Relaxed surfaces of Hf8CaO17 (R3)

Miller indices refer to the conventional cell with roughly a = 6.3 Å, c = 26.4 Å. A slab's termination, or an adsorbate's site, needn't be the most stable one. Unless it was free, the lattice is the bulk crystal's, which may come from another functional.

A (2-1-13) slab (4 Ca, 32 Hf and 68 O atoms), relaxed in r2SCAN with the first 52 atoms held:
104
Lattice="9.5088 0 0 2.0521 10.6238 0 0 0 25.6703" pbc="T T F"
O 6.671 2.403 10.46
O 0.83 3.513 10.526
O 3.983 4.803 10.454
O 1.377 7.081 10.575
O 4.683 8.11 10.623
O 3.401 1.286 10.724
O 7.457 6.034 10.694
O 8.08 9.313 10.665
Hf 2.001 5.123 11.091
Hf 7.389 0.409 11.345
Hf 4.769 2.792 11.302
Ca 8.196 3.927 11.301
Hf 8.788 7.486 11.334
Hf 6.118 9.808 11.286
Hf 1.466 1.753 11.41
Hf 5.46 6.282 11.35
Hf 2.76 8.451 11.411
O 10.391 9.264 11.782
O 8.95 1.638 11.871
O 3.856 10.27 11.853
O 5.477 0.779 12.036
O 5.877 4.375 12.139
O 6.653 7.898 12.106
O 2.663 3.397 12.226
O 3.262 6.484 12.234
O 9.842 5.501 12.273
O 8.723 7.517 13.403
O 6.035 9.917 13.397
O 1.377 1.571 13.519
O 2.882 8.627 13.469
O 7.457 0.524 13.638
O 4.683 2.6 13.567
O 8.08 3.803 13.609
O 5.453 6.399 13.667
Hf 4.054 10.237 14.034
Hf 6.118 4.298 14.23
Hf 6.821 7.906 14.245
Ca 10.248 9.041 14.244
Hf 5.46 0.772 14.294
Hf 8.788 1.976 14.277
Hf 9.441 5.523 14.289
Hf 2.76 2.941 14.355
Hf 3.518 6.867 14.354
O 0.882 3.754 14.725
O 3.856 4.76 14.796
O 1.493 6.752 14.814
O 6.653 2.388 15.049
O 7.529 5.892 14.98
O 7.929 9.489 15.083
O 3.262 0.974 15.178
O 4.715 8.511 15.169
O 2.385 10.615 15.217
O 10.523 9.007 7.365
O 8.839 1.913 7.527
O 4.081 10.164 7.519
O 6.539 7.745 7.641
O 5.432 1.026 7.72
O 2.58 2.944 7.657
O 6.005 4.294 7.669
O 3.421 6.863 7.772
Hf 11.553 10.595 8.111
Ca 8.2 9.407 8.248
Hf 6.757 2.413 8.418
Hf 4.043 4.75 8.445
Hf 4.783 8.374 8.424
Hf 3.463 1.195 8.511
Hf 0.714 3.204 8.499
Hf 7.276 5.948 8.532
Hf 1.533 7.378 8.495
O 8.362 4.167 8.736
O 8.986 7.108 8.746
O 1.836 5.152 8.862
O 4.601 2.842 9.179
O 5.413 6.192 9.235
O 5.975 9.916 9.212
O 7.822 0.344 9.309
O 1.213 1.329 9.307
O 2.602 8.965 9.359
O 8.784 2.009 16.299
O 5.929 4.454 16.285
O 6.734 7.761 16.331
O 3.52 6.687 16.378
O 5.429 0.832 16.467
O 2.833 3.108 16.452
O 9.48 5.751 16.532
O 10.098 8.844 16.565
Hf 1.55 6.988 17.003
Hf 6.792 2.401 17.147
Hf 4.037 4.686 17.108
Hf 7.447 5.943 17.24
Hf 8.118 9.328 17.158
Hf 11.451 10.594 17.189
Hf 3.534 1.262 17.256
Ca 10.159 3.625 17.304
Hf 4.877 8.128 17.284
O 2.914 8.777 17.706
O 1.536 1.014 17.758
O 5.967 9.821 17.801
O 7.491 0.44 17.909
O 7.833 4 17.939
O 4.787 2.793 18.021
O 2.236 5.325 17.987
O 5.417 6.327 18.057
O 8.329 7.577 18.183

A (10-11) slab (4 Ca, 32 Hf and 68 O atoms), relaxed in r2SCAN with the first 38 atoms held:
104
Lattice="9.5088 0 0 4.1042 11.8008 0 0 0 25.6082" pbc="T T F"
O 5.453 3.78 11.002
O 7.505 9.68 11.002
O 2.663 0.459 11.25
O 4.715 6.359 11.25
Hf 3.518 4.528 11.363
Hf 5.57 10.428 11.363
O 11.002 4.658 11.82
O 13.054 10.558 11.82
Hf 9.441 3.331 11.978
Hf 11.493 9.231 11.978
O 8.08 1.501 12.246
O 10.132 7.401 12.246
O 7.529 3.996 12.392
O 9.581 9.896 12.392
Hf 6.118 2.24 12.538
Hf 8.17 8.14 12.538
O 4.683 0.437 12.81
O 3.856 2.922 12.798
O 6.735 6.338 12.81
O 5.908 8.823 12.798
O 0.882 2.015 13.239
O 2.934 7.916 13.239
Hf 2.76 1.125 13.323
O 3.429 5.421 13.282
Hf 4.812 7.026 13.323
O 5.481 11.322 13.282
Hf 8.788 0.251 13.737
Hf 10.84 6.151 13.737
O 9.509 4.574 13.907
O 11.561 10.474 13.907
O 6.653 0.993 14.201
O 8.706 6.893 14.201
O 6.035 3.387 14.313
O 8.087 9.287 14.313
Hf 7.512 5.116 14.352
Hf 9.564 11.016 14.352
Hf 4.054 3.982 14.705
Hf 6.106 9.882 14.705
O 4.439 3.464 7.693
O 6.491 9.364 7.693
O 1.617 2.262 7.769
O 3.669 8.163 7.769
Hf 2.593 3.972 8.141
O 10.183 4.736 8.059
Hf 4.645 9.872 8.141
O 12.235 10.636 8.059
O 7.437 1.915 8.424
O 9.489 7.815 8.424
Hf 8.803 3.476 8.752
Hf 10.855 9.376 8.752
O 6.894 4.274 8.92
O 8.947 10.175 8.92
Hf 5.647 2.601 9.038
Hf 7.699 8.501 9.038
O 4.115 0.88 9.072
O 6.167 6.781 9.072
Hf 2.173 1.284 9.39
Hf 4.225 7.184 9.39
O 3.014 5.54 9.466
O 5.066 11.44 9.466
Ca 8.207 0.408 9.993
O 2.876 3.117 9.982
Ca 10.259 6.308 9.993
O 4.928 9.017 9.982
O 9.743 2.287 10.176
O 11.795 8.187 10.176
O 8.776 4.662 10.399
O 10.828 10.562 10.399
Hf 6.835 5.462 10.595
Hf 8.887 11.363 10.595
O 5.973 1.292 10.714
O 8.025 7.193 10.714
O 2.852 2.32 15.087
O 5.278 5.713 15.111
O 4.904 8.221 15.087
O 7.33 11.614 15.111
O 8.765 1.393 15.489
O 2.35 4.932 15.543
O 10.817 7.293 15.489
O 4.402 10.833 15.543
Ca 10.279 3.158 15.664
Ca 12.331 9.058 15.664
Hf 6.662 2.171 15.941
Hf 8.714 8.071 15.941
O 5.457 0.427 16.086
O 7.509 6.327 16.086
O 7.828 3.879 16.236
O 9.88 9.78 16.236
O 4.791 2.833 16.587
O 6.843 8.733 16.587
Hf 3.524 1.112 16.762
Hf 5.576 7.012 16.762
Hf 9.264 0.221 17.061
Hf 11.316 6.121 17.061
O 1.548 1.073 17.35
O 3.6 6.973 17.35
O 7.378 1.133 17.647
O 9.43 7.033 17.647
O 10.146 4.566 17.663
Hf 8.2 5.351 17.665
O 12.198 10.466 17.663
Hf 10.252 11.252 17.665
O 4.402 0.1 18.325
O 6.454 6 18.325
